Relaxed structures: amorphous SiO2/HfO2 with an oxide layer of 50% Nd and 50% Ta

Each slab has the added oxide between SiO2 below and HfO2 above. Learned potentials melted, quenched and relaxed it. DFT then relaxed only its middle, for up to 12 steps.

A slab (Hf24Nd4O112Si24Ta4), relaxed in r2SCAN:
168
Lattice="10.5 0 0 0 10.5 0 0 0 29" pbc="T T F"
O 7.008 1.477 5.063
O 7.602 4.289 5.096
O 7.91 9.407 5.148
O 3.692 1.853 5.263
O 8.846 6.849 5.321
O 3.615 4.779 5.364
O 2.352 7.379 5.439
O 5.194 10.15 5.467
O 0.074 8.82 5.671
Si 6.789 10.482 5.707
Si 7.038 2.917 5.833
O 2.514 9.981 5.765
Si 9.007 8.393 5.874
Si 3.836 0.393 6.017
Si 3.943 3.288 6.018
Si 7.943 5.652 5.968
Si 2.973 6.073 6.186
Si 1.629 8.667 6.159
O 6.534 6.389 6.28
O 5.534 3.272 6.373
O 1.665 5.462 6.937
O 8.116 2.613 6.999
O 2.869 3.189 7.247
O 4.109 6.675 7.192
O 8.678 5.124 7.332
O 6.96 10.434 7.328
O 8.649 8.45 7.472
O 3.984 0.674 7.622
O 0.127 3.354 7.551
Si 5.672 6.67 7.612
Si 1.584 4.051 7.715
Si 9.042 3.619 7.847
O 1.655 8.47 7.785
Si 7.398 9.168 8.248
O 6.181 8.06 8.307
O 5.913 5.393 8.58
Si 3.896 1.651 9.03
Si 2.605 7.66 9.092
O 4.48 3.255 9.177
O 1.637 4.254 9.315
O 3.373 6.128 9.344
O 8.799 3.489 9.421
O 3.781 8.725 9.412
Si 4.583 4.911 9.502
O 2.379 1.819 9.616
O 7.808 9.425 9.76
O 4.632 0.641 10.085
O 1.526 7.751 10.319
O 10.478 9.867 10.32
Si 1.754 3.088 10.445
O 8.63 1.197 10.631
Si 4.038 9.733 10.688
Si 8.934 10.149 10.682
Si 9.191 2.709 10.792
O 0.297 2.679 10.987
O 4.904 5.034 11.083
Si 1.18 9.114 11.148
O 2.526 9.994 11.292
O 2.664 3.691 11.63
O 4.955 9.082 11.832
O 8.428 3.353 12.01
Nd 6.822 7.626 12.084
O 8.608 9.301 12.054
Si 4.105 4.161 12.254
O 0.6 8.873 12.645
O 4.944 2.89 12.662
O 7.739 5.762 12.785
Si 8.272 4.337 13.295
Si 9.706 9.439 13.319
O 3.952 5.203 13.492
O 9.677 0.522 13.604
O 9.709 4.37 14.061
O 6.615 8.322 14.108
O 7.141 3.661 14.291
O 6.384 0.568 14.421
Nd 4.633 9.469 14.444
O 3.69 1.236 14.509
Hf 5.568 2.253 14.457
O 3.057 7.547 14.506
O 9.336 8.441 14.495
Si 3.372 5.986 14.806
O 1.957 5.292 15.258
O 1.17 2.444 15.379
O 1.091 10.344 15.414
Hf 9.959 1.15 15.475
Ta 0.224 4.446 15.755
Nd 1.005 7.903 15.8
Ta 7.553 8.671 15.838
Ta 2.461 1.07 15.912
O 4.441 5.934 16.04
O 10.12 6.111 16.092
O 9.273 2.908 16.172
O 7.569 6.914 16.17
O 5.114 2.999 16.307
Nd 6.702 4.88 16.252
O 8.935 10.137 16.315
O 5.857 9.208 16.485
O 3.388 9.954 16.463
O 2.67 1.703 17.718
O 0.413 4.139 17.688
O 0.133 1.026 17.79
O 2.665 7.782 17.782
O 0.179 8.548 17.849
O 8.018 8.645 17.939
O 8.07 4.28 17.981
O 2.94 4.479 18.077
Hf 3.942 6.233 18.114
O 5.14 0.969 18.223
Hf 4.445 9.543 18.193
O 8.166 1.091 18.269
Hf 9.437 2.803 18.323
Hf 4.353 2.912 18.285
O 5.493 4.873 18.363
Ta 9.45 9.954 18.397
O 5.327 7.634 18.597
Hf 1.63 1.149 19.516
Hf 1.516 4.584 19.526
Hf 1.454 8.057 19.47
Hf 6.691 1.04 19.625
Hf 7.025 4.471 19.639
O 0.542 6.31 19.602
Hf 7.02 8.118 19.591
O 2.964 9.841 19.682
O 0.43 2.784 19.79
O 5.737 2.828 19.788
O 5.782 9.74 19.828
O 0.381 9.965 19.825
O 3.024 2.715 20.024
O 3.077 6.304 19.998
O 7.83 6.314 20.032
O 8.273 2.858 20.089
O 8.332 9.778 20.067
O 1.836 1.071 21.692
O 7.086 1.054 21.692
O 1.837 4.565 21.685
O 7.086 4.554 21.686
O 1.836 8.073 21.689
O 7.086 8.057 21.69
O 4.366 1.062 21.885
O 9.616 1.064 21.888
O 4.365 4.562 21.881
O 9.615 4.561 21.887
O 4.365 8.065 21.883
O 9.613 8.066 21.889
Hf 3.25 2.812 22.171
Hf 8.501 2.811 22.173
Hf 3.254 6.314 22.167
Hf 8.503 6.311 22.172
Hf 3.249 9.814 22.174
Hf 8.499 9.814 22.176
Hf 0.586 1.067 23.279
Hf 5.835 1.057 23.276
Hf 0.591 4.564 23.274
Hf 5.838 4.557 23.271
Hf 0.588 8.067 23.276
Hf 5.837 8.057 23.274
O 1.884 2.82 23.647
O 7.13 2.805 23.644
O 1.887 6.317 23.64
O 7.135 6.301 23.645
O 1.882 9.818 23.649
O 4.689 2.81 23.698
O 9.941 2.816 23.704
O 4.693 6.31 23.695
O 9.946 6.316 23.698
O 4.688 9.81 23.702
O 7.13 9.802 23.65
O 9.939 9.819 23.705

A slab (Hf24Nd4O112Si24Ta4), relaxed in r2SCAN:
168
Lattice="10.5 0 0 0 10.5 0 0 0 30" pbc="T T F"
O 0.666 5.363 5.391
O 9.705 2.914 5.473
O 4.953 0.424 5.831
O 2.442 7.147 5.76
O 10.183 0.298 5.9
O 7.594 1.298 5.911
O 0.193 8.203 5.997
O 2.316 9.972 5.997
Si 9.18 1.547 6.249
Si 10.303 4.247 6.206
O 4.221 5.457 6.239
Si 0.956 6.766 6.214
O 5.508 2.968 6.367
Si 6.073 1.426 6.513
O 6.653 5.391 6.504
O 4.506 8.368 6.459
Si 0.749 9.684 6.463
Si 3.874 9.891 6.534
O 9.153 5.271 6.665
Si 3.725 6.947 6.696
Si 5.353 4.503 6.884
O 0.578 3.699 7.528
Si 7.882 5.614 7.51
O 9.308 1.839 7.848
O 0.909 6.389 7.813
O 6.154 0.969 8.079
O 0.769 9.697 8.096
O 3.804 10.355 8.098
O 7.91 7.113 8.16
O 3.369 6.848 8.293
O 5.13 4.514 8.505
Si 10.492 2.656 8.623
O 7.689 4.542 8.731
Si 4.909 0.551 9.048
O 1.204 1.643 9.001
Si 2.011 6.292 8.999
Si 0.829 0.103 9.434
Si 6.336 4.801 9.607
O 2.301 4.872 9.716
Si 7.678 7.42 9.75
O 4.887 1.924 9.929
O 9.967 3.504 9.876
O 7.53 9.045 9.878
O 6.429 6.372 10.131
O 9.83 10.49 10.064
O 7.443 1.232 10.177
O 1.526 7.293 10.162
O 4.587 10.043 10.428
O 1.93 10.216 10.527
Si 8.289 10.378 10.5
O 8.925 7.021 10.704
Si 6.236 2.139 10.817
O 6.507 3.736 10.817
Si 2.564 4.455 11.28
Si 3.258 9.921 11.415
Si 10.24 3.546 11.469
O 1.34 3.492 11.719
O 3.967 3.898 11.727
Si 1.835 7.292 11.749
O 2.958 8.419 12.037
O 8.203 10.252 12.112
O 9.445 2.41 12.222
O 9.71 4.984 12.171
O 2.453 5.853 12.197
Si 9.469 6.623 12.183
O 6.169 1.57 12.35
O 0.38 7.417 12.477
O 3.289 0.32 12.785
Si 7.095 0.424 13.06
O 8.434 6.983 13.351
Nd 4.436 4.534 13.843
O 6.397 9.661 13.816
O 6.732 4.838 13.989
Nd 8.636 3.366 14.067
O 4.927 6.821 14.252
O 7.643 1.171 14.419
O 3.441 2.552 14.627
Hf 6.862 6.694 14.57
Ta 3.045 0.661 14.698
O 1.983 9.59 15.158
O 10.43 3.017 15.374
O 4.551 10.498 15.472
O 8.608 9.254 15.606
Ta 7.035 10.095 15.636
Nd 3.857 8.143 15.773
O 3.181 4.923 16.061
O 6.2 8.432 16.152
O 5.401 2.912 16.334
O 7.964 3.499 16.324
O 2.179 1.456 16.448
O 7.149 6.057 16.47
O 9.872 6.22 16.49
Nd 0.223 8.657 16.491
Hf 3.446 3.108 16.715
O 2.059 7.191 16.93
Hf 0.369 2.267 17.049
O 6.944 0.976 17.125
Si 6.785 2.677 17.076
O 10.031 0.422 17.309
Ta 8.73 5.156 17.371
O 4.561 6.686 17.544
O 1.774 3.614 17.914
Ta 2.811 5.798 17.969
Hf 6.394 7.339 18.008
O 9.695 3.711 18.276
O 4.102 4.194 18.489
O 5.067 9.14 18.53
O 6.918 3.288 18.556
O 7.779 8.945 18.692
O 8.102 6.212 18.797
O 0.529 8.857 18.788
Hf 6.378 0.076 19.188
O 1.192 5.722 19.176
Hf 9.966 0.127 19.298
O 4.999 1.493 19.549
O 0.558 1.742 19.469
O 3.149 6.913 19.663
O 8.156 1.147 19.768
Hf 0.879 3.754 19.869
O 6.126 7.117 20.037
Hf 4.53 3.266 20.211
Hf 7.979 3.087 20.279
Hf 1.145 7.645 20.279
Hf 4.429 8.314 20.337
Hf 8.214 7.77 20.428
O 9.867 6.844 20.684
O 2.676 3.892 20.793
O 9.615 4.047 20.828
O 2.632 9.148 20.826
O 9.499 9.415 20.848
O 6.256 4.022 20.864
O 6.128 9.606 20.875
O 0.924 2.875 22.477
O 4.427 2.872 22.472
O 7.925 2.876 22.471
O 0.932 8.126 22.459
O 4.427 8.124 22.469
O 7.926 8.126 22.462
O 0.93 0.155 22.655
O 4.431 0.151 22.668
O 7.928 0.154 22.663
O 0.932 5.4 22.661
O 4.429 5.4 22.662
O 7.929 5.404 22.66
Hf 2.679 9.537 22.947
Hf 9.679 9.541 22.941
Hf 2.68 4.285 22.955
Hf 6.179 4.286 22.951
Hf 9.678 4.288 22.956
Hf 6.18 9.538 22.953
Hf 0.932 6.877 24.045
Hf 7.93 6.876 24.047
Hf 0.928 1.62 24.057
Hf 4.43 1.623 24.057
Hf 7.929 1.625 24.055
Hf 4.431 6.871 24.052
O 2.679 2.917 24.431
O 6.177 2.917 24.426
O 9.672 2.921 24.433
O 2.674 8.169 24.422
O 6.183 8.166 24.425
O 9.68 8.171 24.412
O 2.675 0.474 24.476
O 6.182 0.475 24.483
O 9.681 0.477 24.473
O 2.682 5.726 24.477
O 6.18 5.725 24.476
O 9.681 5.731 24.475

A slab (Hf24Nd4O112Si24Ta4), relaxed in r2SCAN:
168
Lattice="10.5 0 0 0 10.5 0 0 0 30" pbc="T T F"
O 6.724 8.22 5.429
O 9.567 7.525 5.45
O 1.742 6.793 5.906
O 4.538 7.1 5.95
Si 8.147 7.855 6.218
Si 0.199 6.823 6.428
Si 5.357 8.448 6.367
O 7.968 3.675 6.599
O 10.166 5.298 6.678
Si 3.17 6.574 6.678
O 4.016 9.436 6.709
O 6.979 1.038 6.891
O 5.403 3.307 6.879
O 3.407 5.007 6.93
O 8.493 9.266 7
O 7.877 6.436 7.063
Si 6.842 2.643 7.227
Si 8.683 5.002 7.284
O 6.141 8.973 7.724
Si 7.304 10.127 7.712
Si 4.506 4.257 7.846
O 0.11 7.643 7.83
O 3.148 7.397 8.083
Si 3.329 9.028 8.158
O 1.824 9.548 8.407
O 6.963 2.756 8.837
O 5.345 5.358 8.759
O 3.683 3.305 8.857
O 8.854 4.557 8.858
Si 0.592 8.653 8.994
O 7.638 0.006 9.238
O 9.391 1.949 9.484
O 4.172 9.455 9.474
O 10.077 9.801 9.478
Si 8.349 3.204 9.555
Si 9.031 0.409 9.979
Si 5.455 6.277 10.1
O 6.371 7.675 10.05
O 2.991 1.234 10.275
Si 3.291 2.833 10.342
O 0.828 7.672 10.324
O 3.991 6.481 10.653
Si 3.645 10.334 10.728
O 8.091 3.648 11.045
O 2.218 3.745 11.067
O 8.858 7.352 11.053
O 4.669 2.896 11.288
O 6.537 5.699 11.267
Si 7.266 7.22 11.362
O 5.013 0.017 11.576
O 8.922 0.319 11.601
Si 10.342 7.495 11.643
O 2.537 9.614 11.679
Nd 2.619 5.694 12.128
O 0.297 6.19 12.544
Si 7.722 3.718 12.569
O 0.154 8.83 12.554
O 7.014 7.731 12.846
Si 4.861 3.002 12.859
O 7.966 2.238 13.035
Si 1.607 9.408 12.994
Si 5.425 0.014 13.112
Si 8.371 0.693 13.092
O 6.171 3.928 13.116
O 8.451 4.946 13.312
O 6.991 10.387 13.371
O 3.716 3.893 13.586
O 4.397 6.706 13.577
O 5 1.565 13.659
O 2.278 8.124 13.822
O 1.63 0.171 13.987
O 4.624 9.422 13.966
Nd 6.504 6.088 14.241
Si 3.88 8.022 14.341
Ta 10.193 5.16 14.384
O 9.227 0.701 14.463
O 1.726 5.083 14.509
O 9.925 3.416 14.761
O 9.229 6.899 14.795
Si 2.858 3.977 15.023
O 2.405 2.479 15.289
O 7.341 3.101 15.571
Ta 1.722 0.703 15.875
Ta 8.822 2 15.935
O 3.787 7.768 15.905
Nd 5.404 1.922 16.181
O 3.818 4.449 16.22
O 10.429 5.471 16.342
Nd 1.607 7.378 16.294
O 0.823 9.574 16.34
O 3.515 0.225 16.408
O 0.171 1.632 16.548
O 7.297 5.693 16.479
O 7.434 0.776 16.565
Ta 8.707 6.949 16.627
O 7.691 8.481 16.67
O 8.928 3.115 17.822
O 9.996 7.857 17.844
O 5.492 3.312 18.04
O 2.014 5.912 18.117
Hf 7.133 9.87 18.125
O 1.923 0.632 18.234
O 5.435 0.693 18.177
O 1.962 3.408 18.175
O 2.15 8.554 18.238
O 5.435 8.697 18.198
O 8.921 5.728 18.344
O 5.435 5.824 18.34
O 9.071 0.137 18.416
Hf 0.247 4.485 18.374
Hf 3.726 4.557 18.405
Hf 7.143 4.606 18.427
Hf 0.372 9.739 18.52
Hf 3.777 9.831 18.47
O 7.52 8.281 19.525
Hf 8.968 1.801 19.661
Hf 1.949 2.001 19.726
Hf 5.593 7.274 19.698
Hf 5.527 1.974 19.76
O 0.109 3.063 19.828
O 7.294 3.076 19.838
Hf 2.109 7.177 19.782
Hf 9.184 7.177 19.8
O 3.769 3.078 19.872
O 3.817 8.316 20.027
O 3.745 0.544 20.144
O 7.18 0.534 20.104
O 0.318 5.733 20.097
O 0.324 8.385 20.105
O 0.303 0.581 20.197
O 3.657 5.752 20.158
O 7.228 5.789 20.178
O 2.004 1.671 21.839
O 5.516 1.673 21.836
O 9.009 1.678 21.836
O 2.013 6.921 21.831
O 5.508 6.923 21.834
O 9.008 6.926 21.831
O 2.01 4.391 22.027
O 5.509 4.394 22.024
O 9.009 4.399 22.031
O 2.007 9.644 22.028
O 5.508 9.645 22.033
O 9.008 9.649 22.027
Hf 0.258 0.264 22.32
Hf 3.758 0.258 22.319
Hf 7.258 0.264 22.321
Hf 0.26 5.51 22.314
Hf 3.759 5.51 22.314
Hf 7.258 5.512 22.314
Hf 2.008 2.925 23.422
Hf 5.51 2.926 23.418
Hf 9.009 2.926 23.423
Hf 2.007 8.171 23.417
Hf 5.508 8.173 23.42
Hf 9.007 8.176 23.416
O 0.256 1.63 23.797
O 3.761 1.629 23.788
O 7.263 1.631 23.796
O 0.26 4.073 23.846
O 3.76 4.071 23.844
O 7.256 4.074 23.843
O 0.261 6.88 23.785
O 3.759 6.877 23.789
O 7.257 6.88 23.788
O 0.257 9.321 23.844
O 3.755 9.32 23.847
O 7.259 9.322 23.846

A slab (Hf24Nd4O112Si24Ta4), relaxed in r2SCAN:
168
Lattice="10.5 0 0 0 10.5 0 0 0 30" pbc="T T F"
O 8.241 4.316 5.38
O 5.349 4.508 5.513
O 0.232 5.026 5.5
O 10.277 2.437 5.902
O 2.716 5.594 5.913
O 0.695 7.567 5.97
Si 9.689 3.949 6.086
O 0.072 10.287 6.148
Si 6.854 4.629 6.195
O 8.18 1.117 6.342
Si 1.188 6.043 6.317
O 2.595 9.152 6.329
Si 3.985 4.705 6.439
O 5.634 1.477 6.562
Si 0.996 9.025 6.637
Si 9.772 1.103 6.7
O 3.477 3.138 6.677
O 6.851 6.189 6.705
O 5.046 8.304 7.141
Si 7.044 1.832 7.257
O 6.988 3.467 7.347
Si 4.295 1.884 7.374
Si 3.743 9.258 7.478
Si 5.669 6.847 7.644
O 3.729 0.395 7.692
O 9.613 4.097 7.713
O 4.532 5.652 7.689
O 0.929 5.877 7.928
O 0.747 9.041 8.247
O 9.845 1.242 8.352
O 7.288 1.22 8.753
O 4.702 2.615 8.759
Si 10.188 5.199 8.752
O 3.22 8.6 8.871
O 8.946 6.193 9.036
O 6.398 7.083 9.069
Si 8.72 1.513 9.493
Si 1.717 8.941 9.553
Si 7.716 6.67 9.949
O 8.797 2.973 10.187
O 0.348 4.857 10.154
O 1.757 10.432 10.18
Si 4.736 2.397 10.383
O 1.518 7.764 10.595
Nd 3.235 6.346 10.743
O 8.031 8.036 10.718
O 8.959 0.786 10.942
O 3.22 2.041 10.877
O 7.365 5.418 10.905
O 5.679 1.245 11.017
O 5.388 3.764 10.979
Si 2.557 0.623 11.396
Si 9.088 2.254 11.783
Si 6.722 4.255 11.815
Si 0.58 4.681 11.755
O 3.802 10.136 11.805
O 2.16 4.852 11.918
O 10.451 3.202 12.1
Si 5.284 0.201 12.206
O 4.708 7.012 12.21
Si 7.766 8.649 12.206
O 6.488 9.659 12.251
O 7.785 3.158 12.448
O 1.535 0.862 12.603
O 10.252 5.549 12.872
O 9.127 9.099 12.863
O 7.252 7.348 13.072
O 6.153 4.963 13.151
Si 5.825 6.566 13.236
O 9.44 1.468 13.339
O 5.021 0.956 13.64
Si 0.466 1.02 13.818
Nd 10.058 7.62 14.231
Nd 9.6 3.919 14.387
O 1.821 6.841 14.604
O 0.881 2.365 14.674
O 0.662 10.147 14.731
O 5.547 6.794 14.837
Si 4.763 0.462 15.155
O 8.556 5.805 15.199
O 3.411 10.053 15.25
O 6.168 10.251 15.477
O 8.279 8.36 15.676
Ta 7.037 6.642 15.972
O 4.495 1.637 16.156
Nd 2.475 3.007 16.2
O 0.617 4.909 16.305
Ta 2.012 6.376 16.324
Ta 1.824 9.705 16.335
O 0.519 8.18 16.486
O 3.416 5.118 16.603
Ta 7.648 9.869 16.634
O 8.947 0.769 16.757
O 1.572 0.989 16.857
O 6.385 5.29 17.041
O 3.023 8.062 16.987
O 6.433 7.965 17.268
O 6.293 10.239 18.132
O 1.062 3.057 18.167
Hf 10.328 1.348 18.271
O 6.245 2.909 18.313
O 3.699 2.976 18.314
O 9.081 3.098 18.265
O 1.217 6.422 18.279
O 9.021 6.429 18.289
O 0.845 9.837 18.307
O 3.633 10.16 18.312
Hf 5.038 4.624 18.371
Hf 4.797 8.404 18.381
O 8.728 9.364 18.351
Hf 10.356 4.733 18.539
Hf 5.012 1.317 18.593
Hf 10.348 8.08 18.634
O 4.275 6.514 18.701
Hf 7.683 2.977 19.756
O 6.537 4.895 19.787
O 1.207 1.26 19.897
Hf 2.366 2.994 19.881
Hf 2.578 6.475 19.888
Hf 7.731 6.526 19.891
O 6.499 8.167 19.865
Hf 2.305 10.001 19.871
Hf 7.568 9.956 19.899
O 9.049 1.15 20.034
O 6.5 1.217 20.123
O 1.254 4.74 20.061
O 1.294 8.156 20.091
O 3.765 1.266 20.299
O 3.788 4.643 20.285
O 9.075 4.716 20.279
O 3.771 8.376 20.256
O 9.094 8.137 20.371
O 2.672 2.978 21.954
O 7.921 2.971 21.954
O 2.671 6.473 21.954
O 7.92 6.475 21.954
O 2.67 9.972 21.953
O 7.92 9.974 21.955
O 5.199 6.474 22.149
O 5.2 2.973 22.152
O 10.451 2.972 22.15
O 10.449 6.469 22.151
O 5.2 9.974 22.151
O 10.447 9.971 22.151
Hf 4.088 1.222 22.435
Hf 9.336 1.223 22.436
Hf 4.086 4.724 22.437
Hf 9.336 4.72 22.437
Hf 4.086 8.224 22.436
Hf 9.335 8.22 22.436
Hf 1.424 2.972 23.54
Hf 6.673 2.972 23.541
Hf 1.423 6.47 23.54
Hf 6.672 6.473 23.539
Hf 1.422 9.971 23.538
Hf 6.674 9.973 23.541
O 2.72 1.224 23.905
O 7.97 1.226 23.912
O 2.72 4.726 23.912
O 7.967 4.723 23.909
O 2.721 8.222 23.911
O 7.971 8.223 23.912
O 0.279 1.222 23.963
O 5.528 1.222 23.966
O 0.277 4.721 23.967
O 5.526 4.724 23.964
O 0.279 8.221 23.961
O 5.529 8.225 23.963

A slab (Hf24Nd4O112Si24Ta4), relaxed in r2SCAN:
168
Lattice="10.5 0 0 0 10.5 0 0 0 30" pbc="T T F"
O 6.974 1.133 5.397
O 1.548 0.157 5.621
O 4.211 0.313 5.578
O 9.504 0.503 5.587
O 8.792 3.213 5.587
Si 8.408 1.641 5.986
O 10.424 8.464 6.115
Si 5.689 0.572 6.248
O 9.564 5.928 6.235
Si 2.854 0.858 6.293
Si 0.152 10.073 6.281
O 3.076 2.492 6.368
Si 8.686 4.574 6.532
O 7.142 5.053 6.514
O 6.045 9.573 6.742
Si 9.586 7.378 7.012
O 4.683 4.481 7.131
O 8.088 7.968 7.111
O 5.433 1.809 7.284
Si 4.251 2.934 7.43
O 8.391 1.663 7.621
Si 5.97 5.375 7.577
O 5.741 6.997 7.657
Si 6.633 8.383 7.655
O 2.651 0.529 7.904
O 0.215 10.229 7.916
O 0.504 2.255 7.959
O 9.149 4.119 8.026
Si 9.465 2.589 8.422
Si 1.196 0.878 8.538
O 10.138 7.206 8.546
O 3.826 2.789 8.97
O 6.43 4.784 9.013
O 6.766 9.087 9.097
O 5.678 0.957 9.978
O 9.09 2.411 10.013
O 1.032 0.82 10.136
Si 9.914 7.12 10.104
O 8.545 6.261 10.218
Si 4.411 1.933 10.299
Si 7.149 5.447 10.327
Si 6.302 9.996 10.348
O 0.854 6.624 10.673
O 9.665 8.614 10.696
O 6.004 6.449 10.848
O 3.36 0.867 10.913
O 2.033 8.993 10.935
O 5.232 9.028 11.118
Si 2.019 0.049 11.179
O 7.524 4.188 11.239
O 7.64 10.276 11.215
Si 8.87 3.293 11.405
O 3.49 6.985 11.361
O 4.598 2.916 11.583
Si 1.935 7.473 11.561
Si 5.002 7.476 11.559
O 10.291 3.982 11.65
Si 8.746 9.27 11.833
O 7.984 8.024 12.536
O 1.563 0.452 12.692
Nd 1.453 3.058 12.764
O 8.497 2.62 12.897
O 9.639 10.027 12.932
O 3.17 4.58 13.044
O 1.421 7.44 13.049
Si 4.369 3.466 13.128
O 5.486 7.423 13.137
Si 6.842 8.23 13.656
Si 0.343 0.157 13.782
O 5.68 3.919 13.884
O 6.602 9.729 14.024
O 0.029 1.666 14.216
O 3.581 2.343 14.15
Ta 9.193 3.174 14.596
O 0.42 4.069 14.579
O 8.5 4.993 14.751
Nd 1.49 6.197 14.861
O 7.248 7.245 14.895
Nd 5.215 5.804 15.031
O 3.497 7.336 14.955
O 0.786 9.801 15.072
O 9.935 7.33 15.398
Si 8.574 6.454 15.494
Nd 6.645 0.396 15.911
O 3.329 4.583 15.911
O 8.398 2.258 16.015
Ta 3.419 2.745 16.09
O 4.482 9.854 16.136
O 8.685 9.662 16.372
O 1.867 1.939 16.614
Ta 3.645 8.314 16.558
Ta 10.374 9.121 16.649
O 5.067 2.042 16.691
O 1.657 7.771 16.843
O 8.266 6.232 17.01
O 5.049 7.127 16.974
O 0.352 10.49 17.959
O 6.792 0.484 18.322
O 3.357 3.053 18.418
O 10.119 8.145 18.446
O 3.375 0.54 18.609
O 10.282 2.73 18.578
O 6.821 2.99 18.614
O 10.411 5.64 18.578
O 3.269 5.819 18.646
O 3.431 8.362 18.591
Hf 1.627 1.627 18.681
Hf 8.458 1.841 18.716
O 6.843 8.178 18.717
Hf 5.079 1.694 18.827
O 6.677 5.692 18.774
Hf 1.526 6.814 18.901
Hf 8.468 6.758 18.899
Hf 5.085 6.881 19.055
O 8.729 0.209 19.922
Hf 10.361 9.492 20.049
Hf 6.907 9.585 20.049
Hf 10.353 4.222 20.072
Hf 3.28 4.311 20.09
Hf 3.373 9.674 20.131
Hf 6.76 4.288 20.167
O 1.5 0.19 20.254
O 5.175 0.202 20.287
O 8.595 5.332 20.344
O 1.615 2.865 20.443
O 1.546 5.394 20.428
O 8.539 2.829 20.51
O 5.02 2.88 20.515
O 4.977 5.402 20.501
O 1.517 8.128 20.459
O 5.038 8.208 20.601
O 8.638 8.188 20.568
O 3.312 4.035 22.213
O 6.823 4.032 22.215
O 10.319 4.034 22.216
O 3.315 9.282 22.207
O 6.823 9.282 22.209
O 10.318 9.283 22.209
O 3.314 1.505 22.407
O 6.82 1.505 22.405
O 10.316 1.506 22.41
O 3.318 6.754 22.408
O 6.816 6.753 22.404
O 10.315 6.753 22.408
Hf 1.565 2.621 22.699
Hf 5.067 2.619 22.692
Hf 8.568 2.623 22.697
Hf 1.565 7.868 22.69
Hf 5.068 7.869 22.692
Hf 8.567 7.871 22.69
Hf 3.315 0.03 23.794
Hf 6.818 0.034 23.794
Hf 10.316 0.031 23.796
Hf 3.315 5.283 23.799
Hf 6.816 5.285 23.798
Hf 10.316 5.284 23.801
O 1.565 1.176 24.225
O 5.067 1.178 24.217
O 8.566 1.18 24.224
O 1.568 3.987 24.175
O 5.063 3.988 24.163
O 8.571 3.988 24.174
O 1.565 6.43 24.222
O 5.068 6.431 24.225
O 8.562 6.432 24.222
O 1.569 9.234 24.164
O 5.067 9.237 24.163
O 8.569 9.237 24.166
